Relaxed structures from a DFT study of a Ge dangling bond (backed by two Si and one Ge) near the interface of SiO2 on relaxed Si0.25Ge0.75(001)

They can include metastable forms and reference structures, such as a clean host or a free molecule. Learned potentials proposed many of the starting structures, and made any amorphous part.

A reaction's end (Ge70H5O72Si66, net moment 1 μB), relaxed in r2SCAN:
213
Lattice="11.2212 0 0 0 11.2212 0 0.0683 0.5976 30.4881" pbc="T T T"
O 10.601 5.553 0.116
O 11.15 0.327 0.349
O 3.583 11.13 0.437
Ge 6.683 1.18 0.5
Ge 1.685 7.431 0.488
O 5.381 9.304 0.459
Si 4.806 4.823 0.709
Si 6.69 6.385 0.721
Si 0.981 1.496 0.816
Si 10.093 10.383 0.818
Si 9.647 4.493 0.896
Si 5.892 8.375 1.715
Si 2.772 0.383 1.817
Ge 5.678 2.942 1.928
Ge 2.918 5.819 1.869
Ge 8.353 0.193 2.027
Ge 0.108 8.653 1.956
Ge 11.058 3.038 2.117
Ge 8.32 5.756 2.32
Ge 4.181 1.61 3.329
Ge 1.465 4.415 3.331
Ge 4.308 7.269 3.283
Ge 7.056 9.827 3.32
Ge 1.589 10.034 3.313
Ge 9.869 7.28 3.418
Ge 9.715 1.599 3.521
Ge 7.02 4.2 3.587
Ge 0.043 0.142 4.748
Ge 5.596 0.091 4.688
Si 2.922 8.629 4.742
Si 2.834 3.013 4.755
Ge 0.037 5.793 4.776
Ge 5.576 5.753 4.791
Si 8.484 8.62 4.823
Si 8.443 2.948 4.989
Ge 1.44 1.605 6.133
Ge 1.479 7.232 6.122
Ge 7.068 7.177 6.143
Ge 7.002 1.495 6.19
Si 4.181 4.37 6.173
Si 9.864 4.39 6.202
Si 4.237 9.979 6.155
Si 9.862 9.987 6.172
Ge 2.85 0.165 7.54
Ge 5.639 8.6 7.544
Ge 0.03 2.993 7.571
Ge 5.593 2.967 7.553
Ge 2.824 5.78 7.562
Ge 8.463 5.774 7.578
Ge 0.034 8.602 7.56
Ge 8.468 11.353 7.581
Ge 4.206 1.585 9.008
Ge 9.842 1.585 8.995
Ge 7.052 4.343 8.984
Ge 1.438 4.372 9.004
Ge 4.226 7.201 8.979
Ge 9.835 7.206 9.005
Ge 1.459 9.983 8.997
Ge 7.059 9.961 9.001
Si 2.843 3.002 10.392
Si 8.466 2.979 10.384
Ge 5.61 5.755 10.383
Ge 11.216 5.751 10.406
Si 2.859 8.595 10.39
Si 8.441 8.599 10.397
Ge 0.03 11.385 10.411
Ge 5.638 11.385 10.401
Si 9.816 9.977 11.742
Ge 1.468 1.62 11.795
Ge 7.071 1.614 11.789
Si 9.819 4.338 11.78
Si 4.202 4.368 11.769
Ge 1.447 7.175 11.758
Ge 7.031 7.191 11.767
Si 4.242 9.968 11.756
Ge 8.421 5.737 13.143
Ge 11.191 8.568 13.102
Ge 2.913 11.394 13.147
Ge 5.628 3.047 13.173
Ge 11.245 3.015 13.213
Ge 2.82 5.732 13.197
Ge 5.591 8.58 13.194
Ge 8.483 11.385 13.171
Ge 1.422 9.975 14.435
Ge 9.834 7.106 14.55
Ge 4.329 1.58 14.607
Ge 9.846 1.605 14.628
Ge 4.139 7.193 14.639
Ge 7.102 9.929 14.572
Ge 1.444 4.358 14.722
Ge 6.974 4.478 14.664
Si 8.415 3.047 15.945
Si 8.509 8.533 15.944
Si 2.666 8.603 15.939
Ge 0.077 11.321 15.933
Si 2.889 2.885 16.025
Ge 5.788 11.369 16.014
Ge 11.228 5.834 16.132
Ge 5.57 5.942 16.162
Si 10.305 9.507 17.135
Ge 3.933 10.217 17.09
Si 1.493 1.413 17.325
Si 7.258 1.57 17.317
Si 0.841 7.829 17.271
Si 4.275 4.293 17.376
Ge 9.734 4.358 17.469
Si 7.02 7.471 17.464
H 0.525 2.343 17.93
H 10.655 3.353 18.138
O 8.463 0.921 18.263
O 6.469 8.686 18.448
Si 5.629 2.703 18.524
O 3.305 5.052 18.509
O 7.632 6.446 18.558
H 4.075 9.893 18.566
O 2.131 0.65 18.678
O 9.877 9.939 18.673
O 1.088 7.647 18.905
O 4.538 1.598 19.05
Si 8.823 5.623 19.26
Si 9.013 11.11 19.384
Si 3.066 1.509 19.693
O 0.905 5.148 19.665
O 2.346 2.951 19.795
O 6.361 3.28 19.847
Si 2.4 4.548 19.758
O 9.988 6.646 19.761
Si 0.369 6.654 19.966
Si 6.64 9.229 19.971
O 7.693 10.452 20.067
O 9.992 0.641 20.458
O 5.191 9.718 20.541
O 8.194 4.937 20.599
Si 6.745 4.326 20.995
O 5.588 5.454 21.038
O 7.146 8.057 20.993
O 3.243 0.925 21.172
O 3.008 5.045 21.163
O 3.932 7.496 21.244
O 0.726 7.094 21.473
Si 4.21 5.965 21.692
Si 4.391 8.965 21.746
Si 10.572 11.478 21.935
O 10.068 9.959 22.141
O 3.097 9.791 22.234
O 0.963 11.475 22.172
O 6.828 3.506 22.373
Si 2.567 11.324 22.376
Si 6.933 8 22.603
O 5.506 8.732 22.928
O 9.914 1.241 23.029
O 6.94 6.479 23.14
Si 0.513 6.87 23.054
O 4.22 5.843 23.305
O 11.043 5.447 23.381
O 8.125 8.729 23.369
Si 9.666 9.141 23.463
O 10.715 7.954 23.652
O 3.104 0.644 23.805
O 1.92 6.995 23.827
Si 6.565 3.062 23.898
O 5.181 2.254 24.06
O 7.709 2.006 24.325
Si 9.319 1.947 24.353
O 9.851 3.448 24.392
Si 3.212 6.303 24.49
Si 7.196 5.932 24.65
Si 10.152 4.988 24.651
O 6.583 4.431 24.786
O 8.795 5.848 24.841
O 9.736 10.05 24.759
Si 4.085 1.383 24.867
O 2.815 4.997 25.339
O 3.936 7.384 25.443
O 9.778 1.197 25.713
O 3.184 2.422 25.707
O 6.537 7.001 25.688
O 4.777 11.581 25.935
O 11 5.155 26.01
Si 10.241 10.898 25.993
O 0.635 10.814 26.117
Si 3.231 3.868 26.406
Si 5.202 7.594 26.43
O 5.231 9.16 26.864
O 4.675 4.179 27.06
Si 4.525 10.589 27.209
O 9.597 10.264 27.338
O 2.918 10.446 27.373
Si 1.438 11.043 27.51
O 2.204 3.858 27.629
Si 10.751 5.093 27.597
O 1.344 1.39 27.843
O 5.027 6.706 27.774
O 9.246 5.599 27.944
O 10.958 3.572 28.163
Si 5.256 5.157 28.203
O 6.821 4.759 28.324
O 0.601 6.111 28.278
Si 1.195 2.886 28.406
O 5.056 11.173 28.646
Si 10.309 9.75 28.695
O 0.648 10.226 28.668
O 10.345 8.155 28.898
Si 8.086 5.439 29.056
Si 0.196 7.085 29.514
O 4.536 4.963 29.64
H 7.438 2.33 29.745
O 7.543 6.837 29.726
O 9.5 10.41 29.923
O 1.58 2.87 29.968
O 8.682 4.485 30.243
Si 5.11 11.346 30.283
H 2.757 9.05 30.444

A reaction's end (Ge70H5O72Si66, net moment 1 μB), relaxed in r2SCAN:
213
Lattice="11.2212 0 0 0 11.2212 0 0.0683 0.5976 30.4881" pbc="T T T"
O 10.573 5.569 0.105
O 11.139 0.32 0.349
O 3.576 11.126 0.439
Ge 6.677 1.178 0.5
Ge 1.672 7.425 0.479
O 5.375 9.301 0.456
Si 4.797 4.82 0.707
Si 6.684 6.381 0.719
Si 0.973 1.488 0.81
Si 10.084 10.374 0.819
Si 9.639 4.494 0.89
Si 5.885 8.371 1.71
Si 2.763 0.378 1.817
Ge 5.67 2.939 1.926
Ge 2.908 5.816 1.863
Ge 8.345 0.189 2.026
Ge 0.1 8.646 1.954
Ge 11.053 3.038 2.105
Ge 8.31 5.749 2.32
Ge 4.173 1.606 3.325
Ge 1.457 4.41 3.325
Ge 4.299 7.264 3.278
Ge 7.047 9.822 3.315
Ge 1.58 10.027 3.31
Ge 9.86 7.273 3.414
Ge 9.71 1.598 3.513
Ge 7.011 4.194 3.586
Ge 0.035 0.138 4.742
Si 2.913 8.623 4.738
Ge 5.586 11.307 4.682
Si 2.826 3.009 4.75
Ge 5.566 5.748 4.787
Ge 0.029 5.786 4.769
Si 8.476 8.615 4.817
Si 8.435 2.941 4.984
Ge 1.433 1.599 6.128
Ge 1.47 7.224 6.116
Ge 7.06 7.172 6.137
Si 4.228 9.974 6.149
Ge 6.994 1.489 6.183
Si 4.172 4.365 6.168
Si 9.858 4.383 6.195
Si 9.852 9.982 6.165
Ge 2.843 0.16 7.536
Ge 5.584 2.961 7.545
Ge 5.629 8.596 7.535
Ge 0.022 2.986 7.565
Ge 2.815 5.774 7.557
Ge 8.457 5.768 7.57
Ge 0.024 8.596 7.551
Ge 8.457 11.346 7.576
Ge 4.2 1.579 9.004
Ge 9.831 1.577 8.99
Ge 7.045 4.337 8.971
Ge 1.432 4.362 8.999
Ge 4.217 7.198 8.969
Ge 9.827 7.2 8.998
Ge 1.447 9.978 8.987
Ge 7.047 9.954 8.996
Si 2.837 2.994 10.39
Si 8.454 2.974 10.377
Ge 11.207 5.742 10.397
Ge 5.607 5.754 10.365
Si 2.849 8.593 10.379
Si 8.428 8.59 10.39
Ge 5.63 11.378 10.404
Ge 11.238 11.374 10.404
Si 4.209 4.367 11.75
Ge 1.442 7.168 11.742
Si 9.801 9.964 11.735
Ge 1.454 1.608 11.785
Ge 7.071 1.6 11.793
Si 9.805 4.332 11.767
Ge 7.021 7.182 11.761
Si 4.231 9.962 11.753
Ge 8.409 5.724 13.14
Ge 11.17 8.544 13.085
Ge 11.232 3.008 13.195
Ge 5.625 3.056 13.172
Ge 2.827 5.727 13.17
Ge 5.579 8.571 13.185
Ge 2.89 11.387 13.152
Ge 8.485 11.374 13.182
Ge 1.38 9.953 14.419
Ge 9.816 7.093 14.547
Ge 4.31 1.598 14.592
Ge 9.849 1.605 14.636
Ge 4.136 7.175 14.627
Ge 7.078 9.928 14.564
Ge 1.436 4.368 14.669
Ge 6.984 4.463 14.679
Si 8.501 8.54 15.928
Si 2.654 8.576 15.903
Si 8.414 3.018 15.973
Ge 0.085 11.342 15.965
Ge 5.749 11.366 16.003
Ge 11.225 5.81 16.114
Ge 5.57 5.931 16.151
Si 2.673 2.997 16.279
Ge 3.79 10.315 17.037
Si 2.072 0.79 17.145
Si 10.309 9.505 17.112
Si 0.827 7.82 17.248
Si 7.226 1.543 17.337
H 1.639 3.47 17.313
Si 4.299 4.327 17.436
Si 7.057 7.413 17.433
Ge 9.869 4.212 17.479
H 10.845 3.151 17.999
O 8.44 0.889 18.266
O 7.737 6.316 18.413
Si 5.572 2.658 18.549
O 6.486 8.579 18.459
H 3.99 9.949 18.503
O 3.421 5.11 18.63
O 9.889 9.92 18.656
O 1.884 0.793 18.806
O 1.034 7.691 18.894
O 4.389 1.59 18.967
Si 8.875 5.512 19.227
Si 9.017 11.08 19.375
Si 2.964 1.572 19.734
O 0.937 5.208 19.659
Si 2.429 4.621 19.818
O 9.968 6.588 19.774
O 2.343 3.035 19.91
O 6.24 3.152 19.942
Si 0.349 6.688 19.968
Si 6.655 9.174 19.961
O 7.709 10.394 20.05
O 9.985 0.62 20.452
O 8.152 4.837 20.52
O 5.213 9.698 20.513
Si 6.717 4.258 21.001
O 7.155 8.012 20.996
O 5.577 5.404 21.061
O 3.235 0.956 21.187
O 2.969 5.122 21.25
O 3.984 7.503 21.277
O 0.685 7.157 21.473
Si 4.233 5.974 21.739
Si 4.428 8.983 21.75
Si 10.576 11.474 21.929
O 3.131 9.809 22.229
O 10.066 9.96 22.151
O 0.967 11.46 22.171
O 6.874 3.497 22.404
Si 2.573 11.332 22.381
Si 6.952 7.986 22.608
O 5.551 8.769 22.929
O 9.924 1.252 23.014
O 6.928 6.468 23.149
Si 0.524 6.91 23.058
O 11.034 5.495 23.38
O 4.264 5.857 23.353
O 8.163 8.681 23.372
Si 9.682 9.153 23.484
O 10.775 8.011 23.711
O 3.103 0.647 23.814
O 1.95 7.004 23.795
Si 6.587 3.05 23.923
O 5.198 2.245 24.068
Si 9.34 1.962 24.342
O 9.838 3.475 24.342
O 7.727 1.99 24.355
Si 3.219 6.316 24.505
Si 10.146 5.008 24.641
Si 7.191 5.928 24.66
O 6.601 4.42 24.81
O 8.792 5.868 24.849
O 9.691 10.092 24.763
Si 4.087 1.389 24.871
O 2.791 5.016 25.347
O 3.92 7.4 25.473
O 9.842 1.237 25.703
O 3.187 2.44 25.695
O 6.524 6.996 25.695
O 4.77 11.589 25.946
O 10.992 5.139 26.005
Si 10.247 10.922 25.99
O 0.639 10.785 26.111
Si 3.221 3.881 26.403
Si 5.199 7.601 26.445
O 5.242 9.168 26.871
O 4.664 4.202 27.053
Si 4.524 10.592 27.214
O 9.596 10.306 27.341
O 2.919 10.433 27.378
Si 1.438 11.031 27.504
O 2.198 3.854 27.629
Si 10.742 5.08 27.592
O 1.343 1.383 27.819
O 5.029 6.72 27.794
O 9.237 5.586 27.94
O 10.951 3.56 28.158
Si 5.248 5.164 28.206
O 6.809 4.755 28.328
O 0.588 6.099 28.275
Si 1.189 2.874 28.395
Si 10.305 9.758 28.687
O 0.645 10.232 28.671
O 5.052 11.18 28.65
O 10.342 8.16 28.864
Si 8.078 5.433 29.054
Si 0.18 7.086 29.499
O 4.524 4.96 29.64
H 7.432 2.324 29.743
O 7.54 6.833 29.725
O 9.494 10.396 29.925
O 1.574 2.849 29.957
O 8.674 4.478 30.242
Si 5.104 11.346 30.287
H 2.746 9.046 30.442

A reaction's end (Ge70H5O72Si66, net moment 1 μB), relaxed in r2SCAN:
213
Lattice="11.2212 0 0 0 11.2212 0 0.0683 0.5976 30.4881" pbc="T T T"
O 10.594 5.548 0.104
O 11.148 0.322 0.351
O 3.581 11.128 0.44
Ge 6.683 1.177 0.5
Ge 1.681 7.423 0.48
O 5.379 9.302 0.459
Si 4.802 4.822 0.712
Si 6.687 6.383 0.722
Si 0.979 1.491 0.816
Si 10.091 10.378 0.822
Si 9.643 4.49 0.891
Si 5.89 8.373 1.715
Si 2.771 0.379 1.819
Ge 5.678 2.939 1.926
Ge 2.915 5.816 1.869
Ge 8.352 0.19 2.03
Ge 0.108 8.647 1.954
Ge 11.056 3.036 2.112
Ge 8.319 5.753 2.318
Ge 4.183 1.606 3.327
Ge 1.464 4.409 3.33
Ge 4.307 7.266 3.283
Ge 7.055 9.822 3.32
Ge 1.589 10.027 3.312
Ge 9.871 7.275 3.416
Ge 9.717 1.596 3.52
Ge 7.021 4.195 3.585
Ge 0.045 0.136 4.745
Si 2.922 8.624 4.742
Ge 5.596 11.309 4.687
Si 2.837 3.009 4.753
Ge 5.577 5.748 4.788
Ge 0.038 5.788 4.774
Si 8.486 8.614 4.821
Si 8.444 2.943 4.988
Ge 1.445 1.598 6.13
Ge 1.481 7.226 6.121
Ge 7.071 7.17 6.14
Ge 7.004 1.49 6.189
Si 4.184 4.365 6.171
Si 9.868 4.384 6.2
Si 4.238 9.975 6.153
Si 9.864 9.981 6.17
Ge 2.853 0.159 7.542
Ge 5.641 8.595 7.536
Ge 0.036 2.986 7.566
Ge 5.596 2.962 7.551
Ge 2.828 5.775 7.561
Ge 8.467 5.767 7.576
Ge 0.036 8.597 7.558
Ge 8.47 11.346 7.579
Ge 4.211 1.58 9.009
Ge 9.849 1.578 8.989
Ge 7.058 4.335 8.982
Ge 1.445 4.362 9.002
Ge 4.231 7.199 8.973
Ge 9.84 7.198 9.003
Ge 1.461 9.976 8.998
Ge 7.059 9.953 8.997
Si 2.849 2.997 10.396
Si 8.477 2.971 10.38
Ge 11.223 5.741 10.401
Ge 5.617 5.754 10.374
Si 2.865 8.588 10.388
Si 8.442 8.589 10.391
Ge 0.032 11.379 10.411
Ge 5.644 11.377 10.401
Si 9.812 9.965 11.735
Ge 1.47 1.613 11.796
Ge 7.089 1.599 11.785
Si 9.828 4.329 11.775
Si 4.217 4.37 11.763
Ge 1.458 7.16 11.754
Ge 7.037 7.182 11.767
Si 4.244 9.963 11.756
Ge 8.433 5.724 13.142
Ge 11.188 8.55 13.081
Ge 11.249 3.011 13.216
Ge 5.66 3.054 13.152
Ge 2.832 5.718 13.201
Ge 5.595 8.573 13.188
Ge 2.913 11.388 13.151
Ge 8.49 11.366 13.181
Ge 1.396 9.959 14.418
Ge 9.842 7.094 14.547
Ge 4.346 1.611 14.576
Ge 9.851 1.598 14.63
Ge 4.149 7.185 14.633
Ge 7.092 9.921 14.578
Ge 1.455 4.345 14.728
Ge 7.01 4.459 14.675
Si 8.514 8.525 15.933
Si 2.672 8.596 15.914
Si 2.892 2.877 16.046
Si 8.442 3.015 15.984
Ge 0.088 11.347 15.954
Ge 5.765 11.372 15.995
Ge 11.252 5.823 16.142
Ge 5.583 5.919 16.137
Ge 3.777 10.374 17.025
Si 2.046 0.862 17.124
Si 10.313 9.512 17.109
Si 7.227 1.553 17.34
Si 0.844 7.846 17.258
Si 4.288 4.299 17.378
Si 7.056 7.402 17.436
Ge 9.888 4.24 17.47
O 8.434 0.895 18.275
O 6.475 8.578 18.447
Si 5.562 2.665 18.547
O 3.342 5.108 18.498
O 7.707 6.317 18.45
H 3.974 10.018 18.495
O 9.889 9.928 18.652
O 1.872 0.803 18.786
O 1.029 7.735 18.911
O 4.386 1.597 18.982
Si 8.873 5.525 19.24
Si 9.009 11.078 19.376
O 0.922 5.242 19.609
Si 2.942 1.594 19.714
Si 2.408 4.643 19.74
O 2.305 3.059 19.803
O 9.959 6.614 19.778
O 6.231 3.181 19.931
Si 6.641 9.173 19.949
Si 0.341 6.713 19.964
O 7.7 10.388 20.042
O 9.968 0.611 20.464
O 8.162 4.838 20.534
O 5.199 9.706 20.494
H 10.948 3.167 20.971
Si 6.713 4.277 20.997
O 5.586 5.438 21.042
O 7.133 8.017 20.994
O 3.178 1.023 21.191
O 2.989 5.122 21.159
O 3.957 7.518 21.263
O 0.687 7.138 21.478
H 10.863 3.429 21.661
Si 4.223 5.985 21.702
Si 4.406 9 21.73
Si 10.551 11.462 21.941
O 10.071 9.935 22.149
O 3.114 9.842 22.19
O 0.939 11.474 22.193
O 6.846 3.514 22.403
Si 2.548 11.358 22.376
Si 6.926 8.002 22.606
O 5.522 8.785 22.916
O 9.862 1.203 23.036
Si 0.509 6.89 23.061
O 6.903 6.487 23.156
O 4.223 5.838 23.313
O 11.039 5.465 23.381
O 8.133 8.706 23.37
Si 9.665 9.138 23.482
O 10.728 7.967 23.703
O 3.091 0.648 23.814
O 1.929 7.003 23.81
Si 6.556 3.068 23.922
O 5.173 2.255 24.063
O 9.856 3.443 24.342
Si 9.308 1.945 24.356
O 7.698 2.019 24.37
Si 3.212 6.309 24.49
Si 10.142 4.982 24.639
Si 7.18 5.935 24.66
O 6.559 4.439 24.808
O 8.782 5.835 24.828
O 9.702 10.064 24.769
Si 4.073 1.389 24.872
O 2.8 5.012 25.345
O 3.938 7.39 25.441
O 9.792 1.213 25.719
O 3.173 2.434 25.704
O 6.539 7.007 25.707
O 4.764 11.589 25.941
O 10.98 5.129 26.006
Si 10.231 10.906 25.998
O 0.626 10.801 26.117
Si 3.216 3.878 26.407
Si 5.197 7.6 26.437
O 5.225 9.166 26.867
O 4.658 4.186 27.064
Si 4.516 10.594 27.212
O 9.587 10.279 27.346
O 2.91 10.444 27.377
Si 1.429 11.039 27.509
O 2.187 3.86 27.628
Si 10.737 5.084 27.594
O 1.332 1.389 27.833
O 5.013 6.712 27.781
O 9.233 5.593 27.939
O 10.946 3.569 28.171
Si 5.243 5.162 28.207
O 6.806 4.761 28.326
O 0.586 6.11 28.263
Si 1.184 2.881 28.404
O 5.05 11.176 28.649
Si 10.301 9.752 28.697
O 0.64 10.227 28.671
O 10.338 8.155 28.891
Si 8.075 5.437 29.055
Si 0.188 7.082 29.503
O 4.524 4.966 29.643
H 7.44 2.322 29.744
O 7.538 6.837 29.726
O 9.494 10.404 29.93
O 1.577 2.859 29.964
O 8.673 4.482 30.242
Si 5.107 11.345 30.286
H 2.754 9.042 30.438

A reaction's end (Ge70H5O72Si66, net moment 1 μB), relaxed in r2SCAN:
213
Lattice="11.2212 0 0 0 11.2212 0 0.0683 0.5976 30.4881" pbc="T T T"
O 10.586 5.558 0.104
O 11.145 0.321 0.352
O 3.58 11.128 0.44
Ge 6.681 1.177 0.501
Ge 1.678 7.425 0.481
O 5.378 9.302 0.46
Si 4.801 4.821 0.711
Si 6.686 6.383 0.722
Si 0.977 1.49 0.813
Si 10.089 10.377 0.824
Si 9.641 4.493 0.89
Si 5.889 8.373 1.715
Si 2.768 0.38 1.819
Ge 5.676 2.939 1.928
Ge 2.913 5.817 1.868
Ge 8.35 0.19 2.031
Ge 0.106 8.647 1.956
Ge 11.056 3.038 2.11
Ge 8.317 5.752 2.32
Ge 4.18 1.606 3.328
Ge 1.463 4.409 3.33
Ge 4.305 7.265 3.283
Ge 7.053 9.822 3.321
Ge 1.587 10.028 3.312
Ge 9.868 7.274 3.417
Ge 9.716 1.597 3.519
Ge 7.019 4.195 3.587
Ge 0.043 0.137 4.746
Si 2.92 8.624 4.742
Ge 5.593 11.308 4.688
Si 2.834 3.008 4.754
Ge 5.574 5.747 4.789
Ge 0.036 5.787 4.775
Si 8.483 8.614 4.822
Si 8.443 2.942 4.988
Ge 1.442 1.597 6.132
Ge 1.479 7.225 6.122
Ge 7.068 7.17 6.142
Ge 7.002 1.489 6.189
Si 4.181 4.365 6.172
Si 9.866 4.383 6.202
Si 4.235 9.974 6.155
Si 9.861 9.981 6.17
Ge 2.851 0.159 7.544
Ge 5.639 8.595 7.539
Ge 0.034 2.985 7.569
Ge 5.593 2.961 7.552
Ge 2.825 5.774 7.562
Ge 8.464 5.767 7.577
Ge 0.034 8.596 7.558
Ge 8.468 11.346 7.58
Ge 4.209 1.579 9.011
Ge 9.846 1.576 8.992
Ge 7.055 4.334 8.983
Ge 1.443 4.362 9.004
Ge 4.228 7.197 8.975
Ge 9.837 7.198 9.004
Ge 1.458 9.975 8.999
Ge 7.057 9.953 8.999
Si 2.848 2.997 10.399
Si 8.473 2.97 10.381
Ge 11.219 5.741 10.403
Ge 5.614 5.753 10.375
Si 2.861 8.586 10.39
Si 8.439 8.589 10.393
Ge 0.028 11.376 10.414
Ge 5.642 11.377 10.403
Si 9.81 9.962 11.741
Ge 1.467 1.612 11.797
Ge 7.087 1.6 11.788
Si 9.824 4.329 11.777
Si 4.217 4.368 11.768
Ge 1.455 7.157 11.757
Ge 7.034 7.181 11.767
Si 4.241 9.963 11.756
Ge 8.427 5.724 13.142
Ge 11.184 8.544 13.088
Ge 11.245 3.009 13.217
Ge 5.66 3.054 13.16
Ge 2.829 5.716 13.204
Ge 5.591 8.572 13.187
Ge 2.909 11.388 13.151
Ge 8.488 11.367 13.183
Ge 1.393 9.959 14.417
Ge 4.343 1.609 14.579
Ge 9.845 1.602 14.635
Ge 9.838 7.088 14.553
Ge 4.144 7.186 14.634
Ge 7.088 9.921 14.577
Ge 1.45 4.343 14.729
Ge 7.004 4.461 14.681
Si 8.51 8.528 15.928
Si 2.667 8.596 15.915
Si 2.888 2.874 16.048
Si 8.432 3.022 15.987
Ge 0.086 11.348 15.954
Ge 5.76 11.367 15.997
Ge 11.244 5.818 16.139
Ge 5.571 5.92 16.14
Ge 3.774 10.37 17.029
Si 2.044 0.86 17.127
Si 10.312 9.511 17.107
Si 7.221 1.551 17.337
Si 0.839 7.84 17.256
Si 4.277 4.299 17.384
Si 7.064 7.389 17.427
Ge 9.907 4.206 17.494
H 10.927 3.162 17.974
O 8.43 0.9 18.276
O 7.748 6.278 18.391
Si 5.559 2.668 18.545
O 3.321 5.091 18.508
O 6.491 8.549 18.458
H 3.974 10.013 18.498
O 9.892 9.932 18.649
O 1.868 0.803 18.789
O 1.03 7.725 18.907
O 4.375 1.61 18.982
Si 8.89 5.508 19.235
Si 9.011 11.08 19.372
O 0.909 5.239 19.64
Si 2.935 1.593 19.72
O 2.284 3.051 19.836
Si 2.395 4.634 19.759
O 9.954 6.618 19.776
O 6.238 3.179 19.926
Si 0.336 6.719 19.97
Si 6.653 9.162 19.952
O 7.705 10.383 20.038
O 9.972 0.614 20.459
O 8.157 4.847 20.531
O 5.21 9.694 20.494
Si 6.713 4.276 20.995
O 5.583 5.433 21.039
O 7.148 8.009 20.999
H 10.638 3.369 21.084
O 3.189 1.01 21.19
O 2.986 5.12 21.172
O 3.962 7.513 21.267
O 0.679 7.163 21.48
Si 4.225 5.981 21.707
Si 4.417 8.994 21.733
Si 10.559 11.467 21.936
O 3.126 9.835 22.197
O 10.058 9.948 22.154
O 0.948 11.461 22.185
O 6.848 3.512 22.399
Si 2.557 11.35 22.377
Si 6.936 7.992 22.609
O 5.533 8.779 22.917
O 9.894 1.233 23.023
Si 0.513 6.907 23.064
O 6.904 6.476 23.157
O 4.232 5.835 23.318
O 11.034 5.486 23.377
O 8.144 8.687 23.379
Si 9.668 9.147 23.489
O 10.751 7.996 23.717
O 3.095 0.647 23.813
O 1.939 7.005 23.803
Si 6.567 3.062 23.919
O 5.183 2.25 24.064
Si 9.323 1.958 24.348
O 9.849 3.462 24.343
O 7.711 2.009 24.355
Si 3.215 6.308 24.491
Si 10.144 4.998 24.637
Si 7.183 5.931 24.662
O 6.577 4.429 24.81
O 8.786 5.853 24.834
O 9.686 10.084 24.768
Si 4.079 1.388 24.871
O 2.798 5.012 25.344
O 3.937 7.39 25.444
O 9.811 1.229 25.711
O 3.179 2.436 25.7
O 6.535 7.001 25.707
O 4.768 11.589 25.942
O 10.985 5.14 26.003
Si 10.233 10.918 25.996
O 0.627 10.796 26.113
Si 3.218 3.878 26.405
Si 5.197 7.599 26.439
O 5.228 9.165 26.867
O 4.661 4.191 27.06
Si 4.518 10.592 27.213
O 9.588 10.296 27.346
O 2.911 10.443 27.373
Si 1.43 11.038 27.505
O 2.192 3.858 27.628
Si 10.739 5.087 27.591
O 1.332 1.389 27.823
O 5.013 6.714 27.785
O 9.234 5.594 27.938
O 10.947 3.569 28.163
Si 5.244 5.162 28.207
O 6.808 4.762 28.325
O 0.587 6.109 28.267
Si 1.184 2.88 28.399
O 5.049 11.175 28.65
Si 10.302 9.757 28.694
O 0.642 10.231 28.67
O 10.34 8.16 28.879
Si 8.077 5.438 29.054
Si 0.185 7.086 29.501
O 4.525 4.963 29.643
H 7.437 2.323 29.746
O 7.539 6.837 29.726
O 9.494 10.402 29.93
O 1.574 2.854 29.96
O 8.674 4.482 30.24
Si 5.106 11.345 30.287
H 2.751 9.045 30.44
